Relaxed structures from a DFT study of interstitial H in amorphous Ga2O3

They can include metastable forms and reference structures, such as a clean host or a free molecule. Learned potentials proposed many of the starting structures, and made any amorphous part.

A periodic cell (72 Ga, 1 H and 108 O atoms, charge -1), relaxed in HSE06:
181
Lattice="12.8044 0 0 0 12.8044 0 0 0 12.8044" pbc="T T T"
Ga 0.488 2.954 0.002
O 7.562 3.677 0.006
O 8.503 9.339 0.142
O 0.113 11.735 0.105
Ga 2.92 7.595 0.25
O 10.246 12.136 0.196
O 6.227 1.304 0.309
Ga 7.966 1.937 0.307
O 11.537 2.087 0.478
O 5.319 11.107 0.491
Ga 1.809 12.61 0.5
O 11.788 8.792 0.656
Ga 11.692 0.255 0.826
O 4.371 6.36 0.783
Ga 8.734 11.141 0.822
O 3.699 2.513 0.869
Ga 12.58 7.177 1.057
Ga 9.963 8.635 1.079
O 3.997 8.886 1.063
Ga 7.282 4.993 1.229
O 2.445 10.97 1.303
O 1.541 7.364 1.414
Ga 5.334 2.272 1.665
O 0.986 3.421 1.732
O 6.887 6.7 1.764
Ga 5.134 7.637 1.929
O 1.94 0.734 2.101
O 8.452 1.731 2.068
O 5.893 4.036 2.058
O 7.459 11.776 2.118
O 11.806 5.873 2.224
O 9.74 10.226 2.179
Ga 5.932 10.767 2.202
O 8.851 4.673 2.387
O 12.099 0.196 2.624
Ga 2.418 2.489 2.554
O 6.333 9.016 2.593
O 9.492 7.63 2.656
Ga 0.417 4.774 2.781
Ga 10.125 5.933 2.99
Ga 7.688 7.812 2.976
Ga 2.964 10.615 2.977
O 5.735 1.23 3.123
Ga 9.036 3.041 3.25
Ga 7.588 0.5 3.311
Ga 4.734 4.854 3.313
Ga 1.63 7.809 3.273
O 4.609 11.397 3.333
O 3.415 3.69 3.428
O 12.751 8.46 3.361
O 1.601 5.992 3.545
O 4.626 6.721 3.543
Ga 0.92 0.287 3.691
O 3.036 8.905 3.723
O 9.363 12.638 3.845
Ga 9.51 10.779 3.886
Ga 10.95 0.741 3.977
O 10.646 2.561 3.988
O 1.777 11.477 4.128
O 1.871 1.734 4.39
O 0.281 3.972 4.382
O 7.895 2.338 4.598
Ga 4.97 12.785 4.579
O 10.241 5.354 4.686
O 7.452 7.255 4.704
O 5.827 4.416 4.801
Ga 12.18 9.282 4.833
O 6.788 12.49 4.834
O 8.117 10.118 4.983
O 10.937 10.646 5.02
O 12.335 0.304 5.125
Ga 4.065 7.796 5.059
Ga 6.119 2.678 5.341
Ga 1.327 5.634 5.329
Ga 11.56 3.901 5.418
O 4.747 1.53 5.611
O 5.429 9.128 5.583
Ga 6.689 5.762 5.723
O 2.298 7.262 5.723
Ga 7.229 8.706 5.829
Ga 1.663 2.711 5.931
O 10.887 8.344 5.897
Ga 2.088 10.95 5.877
O 0.749 9.566 5.994
Ga 9.047 5.228 6.143
O 12.476 5.628 6.139
O 3.918 11.973 6.074
Ga 7.721 11.678 6.212
O 2.302 4.466 6.343
O 5.139 6.645 6.339
Ga 8.718 2.184 6.416
O 9.926 3.572 6.393
O 8.876 0.332 6.626
O 12.717 2.85 6.622
O 3.106 9.624 6.715
Ga 12.325 12.497 6.84
Ga 11.555 6.973 6.866
Ga 10.419 9.872 6.899
O 7.011 2.773 6.986
Ga 4.808 10.232 6.971
O 1.293 12.044 7.152
Ga 4.011 0.712 7.255
Ga 1.69 8.4 7.263
O 2.614 1.936 7.396
O 8.802 10.663 7.417
O 6.22 11.337 7.365
O 10.041 6.124 7.481
O 7.696 8.124 7.554
O 11.681 10.987 7.64
O 11.31 0.814 7.896
Ga 2.563 5.201 8.033
Ga 4.736 7.23 8.034
O -0.001 7.709 7.986
Ga 12.167 2.429 8.309
O 2.929 6.978 8.272
Ga 9.538 0.261 8.423
O 5.417 0.941 8.449
O 9.03 2.17 8.431
O 5.06 8.949 8.515
O 3.924 4.03 8.557
Ga 7.008 1.987 8.718
H 9.753 2.808 8.713
O 10.345 9.173 8.748
Ga 7.638 6.775 8.881
Ga 8.455 9.488 8.909
Ga 1.711 11.321 8.85
O 1.755 9.457 8.988
O 3.216 12.365 8.952
Ga 2.401 2.723 9.119
O 10.97 3.533 9.098
Ga 10.261 5.171 9.053
O 5.848 6.171 9.111
Ga 6.365 12.066 9.12
O 7.804 0.35 9.28
O 0.765 1.796 9.34
O 1.439 4.414 9.264
O 8.445 5.219 9.395
Ga 11.424 10.694 9.48
Ga 5.283 4.41 9.645
Ga 12.294 7.838 9.772
O 7.009 10.38 9.794
O 9.95 11.789 9.822
O 0.284 11.782 9.943
O 6.72 3.323 9.99
O 11.101 6.435 10.091
O 8.268 7.987 10.098
Ga 5.557 9.342 10.314
O 1.014 7.036 10.447
Ga 2.406 8.491 10.467
Ga 3.746 0.278 10.554
O 3.426 2.13 10.599
Ga 0.184 0.671 10.68
O 12.04 9.44 10.742
O 5.452 12.453 10.726
O 11.217 1.059 10.797
O 3.905 9.84 10.896
Ga 0.812 5.198 10.964
Ga 7.916 4.412 11.108
O 3.459 7.176 11.317
O 12.376 3.727 11.392
O 4.73 4.644 11.383
Ga 9.575 12.794 11.355
O 9.787 4.367 11.51
Ga 10.775 2.716 11.59
O 6.052 8.162 11.647
O 9.048 1.754 11.691
Ga 10.701 5.932 11.856
Ga 5.178 6.449 11.888
Ga 7.918 7.798 11.92
O 7.119 5.95 11.951
O 3.039 12.206 11.993
Ga 3.516 3.398 12.058
O 1.916 4.233 12.136
O 1.756 9.201 12.138
O 1.085 1.263 12.209
O 7.959 12.065 12.17
O 12.412 6.048 12.45
Ga 0.072 9.943 12.368
Ga 6.197 12.404 12.372
O 9.575 7.071 12.729
Ga 3.607 10.428 12.671

A periodic cell (72 Ga and 108 O atoms), relaxed in r2SCAN:
180
Lattice="12.8044 0 0 0 12.8044 0 0 0 12.8044" pbc="T T T"
O 0.12 11.757 0.055
O 8.504 9.342 0.151
O 10.259 12.103 0.206
Ga 7.933 1.935 0.345
Ga 2.895 7.632 0.256
O 6.189 1.34 0.459
O 11.53 2.113 0.465
O 5.325 11.125 0.502
Ga 1.828 12.623 0.467
O 11.789 8.794 0.68
Ga 11.697 0.264 0.809
O 3.668 2.46 0.786
O 4.349 6.383 0.791
Ga 8.723 11.151 0.845
Ga 7.311 5.075 1.132
Ga 12.585 7.178 1.093
Ga 9.965 8.637 1.09
O 4.003 8.919 1.056
O 2.436 10.973 1.267
O 1.544 7.389 1.446
O 1 3.404 1.684
O 6.916 6.788 1.705
Ga 5.227 2.415 1.804
Ga 5.136 7.667 1.927
O 5.949 4.154 2.009
O 1.956 0.697 2.092
O 8.553 1.701 2.059
O 7.461 11.816 2.147
O 11.787 5.858 2.235
O 9.745 10.24 2.191
Ga 5.943 10.788 2.215
O 8.878 4.708 2.323
Ga 2.406 2.456 2.498
O 12.113 0.195 2.605
O 6.321 9.047 2.639
Ga 0.382 4.735 2.733
O 9.51 7.659 2.686
Ga 2.973 10.61 2.933
Ga 10.113 5.952 3.021
Ga 7.692 7.842 2.986
Ga 9.083 3.081 3.178
O 3.785 3.386 3.223
Ga 7.64 0.529 3.331
O 5.825 1.411 3.287
Ga 4.761 4.91 3.286
O 4.608 11.453 3.325
Ga 1.684 7.705 3.356
O 12.761 8.292 3.412
O 1.709 5.838 3.459
O 4.624 6.752 3.551
Ga 0.944 0.262 3.678
O 3.055 8.914 3.704
Ga 9.566 10.775 3.91
O 9.396 12.637 3.91
Ga 10.98 0.754 3.961
O 10.664 2.574 3.987
O 1.802 11.454 4.121
O 1.866 1.761 4.346
O 0.245 3.949 4.349
O 7.938 2.36 4.528
O 10.17 5.297 4.703
O 7.469 7.229 4.707
Ga 4.993 12.711 4.665
O 5.786 4.394 4.805
Ga 12.176 9.174 4.844
O 6.835 12.515 4.88
O 8.176 10.127 4.997
O 11.004 10.606 5.043
O 12.37 0.302 5.11
Ga 6.05 2.577 5.114
Ga 4.053 7.908 5.098
Ga 1.279 5.564 5.256
Ga 11.51 3.885 5.394
O 2.192 7.224 5.587
O 5.525 9.195 5.564
O 4.699 1.451 5.668
Ga 6.646 5.751 5.727
Ga 7.288 8.703 5.823
Ga 2.136 10.833 5.84
Ga 1.631 2.677 5.915
O 10.847 8.264 5.909
O 0.752 9.523 5.991
O 12.444 5.579 6.11
O 3.927 11.856 6.134
Ga 8.987 5.171 6.192
Ga 8.695 2.15 6.262
O 2.303 4.426 6.268
O 5.101 6.693 6.328
Ga 7.782 11.686 6.253
O 9.891 3.509 6.432
O 12.684 2.853 6.608
O 3.202 9.411 6.564
O 8.94 0.383 6.697
Ga 12.342 12.328 6.754
O 7.03 2.698 6.908
Ga 11.511 6.883 6.896
Ga 10.433 9.795 6.922
Ga 4.859 10.231 6.981
O 1.334 11.966 7.099
Ga 1.659 8.33 7.228
Ga 3.909 0.644 7.288
O 2.534 1.902 7.395
O 8.846 10.641 7.435
O 6.267 11.389 7.4
O 10.041 5.981 7.543
O 7.717 8.13 7.564
O 11.739 10.865 7.658
O 11.391 0.67 7.865
Ga 2.511 5.185 7.956
Ga 4.68 7.274 8.025
O 12.769 7.675 7.966
Ga 12.19 2.272 8.242
O 2.867 6.969 8.194
Ga 9.629 0.394 8.496
O 5.297 0.935 8.491
O 3.875 4.033 8.516
O 5.068 8.985 8.518
Ga 6.768 2.045 8.614
O 10.358 9.108 8.791
Ga 1.695 11.296 8.832
O 9.476 2.364 8.862
Ga 7.571 6.797 8.882
O 1.793 9.438 8.921
Ga 8.469 9.482 8.936
O 3.194 12.352 8.939
O 10.699 3.201 8.993
Ga 2.361 2.739 9.107
O 5.766 6.224 9.132
Ga 6.453 12.124 9.148
O 7.823 0.584 9.161
O 1.364 4.423 9.193
Ga 10.115 5.028 9.16
O 8.293 5.186 9.336
O 0.738 1.795 9.374
Ga 11.405 10.698 9.499
Ga 5.194 4.464 9.639
Ga 12.197 7.838 9.736
O 7.049 10.425 9.821
O 9.895 11.791 9.812
O 0.278 11.756 9.932
O 6.604 3.317 9.95
O 11.124 6.309 10.055
O 8.252 7.972 10.115
Ga 5.567 9.389 10.325
O 0.952 7.07 10.427
Ga 3.784 0.301 10.516
Ga 2.364 8.493 10.451
O 3.413 2.146 10.556
Ga 0.188 0.627 10.706
O 5.513 12.525 10.74
O 11.215 1.006 10.811
O 12.007 9.434 10.758
Ga 0.761 5.233 10.911
O 3.901 9.87 10.877
Ga 7.834 4.374 11.058
O 12.303 3.722 11.297
O 9.768 4.369 11.279
O 3.422 7.189 11.308
O 4.688 4.668 11.387
Ga 9.569 12.772 11.389
Ga 10.725 2.67 11.585
O 9.036 1.728 11.732
O 6.037 8.183 11.653
Ga 10.694 5.91 11.854
Ga 5.138 6.475 11.887
Ga 7.896 7.798 11.947
Ga 3.483 3.392 12.028
O 7.086 5.937 11.959
O 3.071 12.233 11.965
O 1.866 4.23 12.06
O 1.745 9.205 12.125
O 1.092 1.28 12.199
O 7.934 12.089 12.2
Ga 0.06 9.942 12.373
Ga 6.171 12.481 12.437
O 12.4 6.023 12.476
Ga 0.466 2.98 12.736
O 9.56 7.041 12.732
Ga 3.626 10.45 12.652
O 7.643 3.686 12.783
